Relaxed crystal structures

Ba5Si8O21 (Cc), no spin, relaxed in r2SCAN:
{"group": "Cc", "cell": {"a": 32.842, "b": 4.711, "c": 13.922, "beta": 98}, "sites": [["Ba", "4a", 0, 0.0012, 0], ["Ba", "4a", 0.1123, 0.4922, 0.4519], ["Ba", "4a", 0.889, 0.5261, 0.5636], ["Ba", "4a", 0.2175, 0.0165, 0.8919], ["Ba", "4a", 0.7813, 0.9753, 0.1245], ["Si", "4a", 0.0478, 0.0743, 0.785], ["Si", "4a", 0.9502, 0.9251, 0.2335], ["Si", "4a", 0.0681, 0.428, 0.1646], ["Si", "4a", 0.9261, 0.5717, 0.8445], ["Si", "4a", 0.1636, 0.4304, 0.2161], ["Si", "4a", 0.8335, 0.5534, 0.7977], ["Si", "4a", 0.192, 0.065, 0.6091], ["Si", "4a", 0.8062, 0.9455, 0.4065], ["O", "4a", -0.0019, 0.9487, 0.2826], ["O", "4a", 0.0429, 0.5124, 0.0635], ["O", "4a", 0.9551, 0.5061, 0.9423], ["O", "4a", 0.0592, 0.4048, 0.7627], ["O", "4a", 0.9358, 0.5949, 0.2465], ["O", "4a", 0.0692, 0.0117, 0.3898], ["O", "4a", 0.9403, 0.9894, 0.6228], ["O", "4a", 0.0592, 0.0955, 0.1897], ["O", "4a", 0.9261, 0.9039, 0.8111], ["O", "4a", 0.1171, 0.46, 0.1563], ["O", "4a", 0.8787, 0.5044, 0.8618], ["O", "4a", 0.1594, 0.9788, 0.0137], ["O", "4a", 0.84, 0.0265, 1.0008], ["O", "4a", 0.1675, 0.5117, 0.3272], ["O", "4a", 0.832, 0.4849, 0.6861], ["O", "4a", 0.1791, 0.1027, 0.2054], ["O", "4a", 0.8189, 0.8812, 0.8111], ["O", "4a", 0.193, 0.3975, 0.6498], ["O", "4a", 0.8021, 0.6212, 0.3583], ["O", "4a", 0.2382, 1.0004, 0.5909], ["O", "4a", 0.7608, 0.0164, 0.429]]}
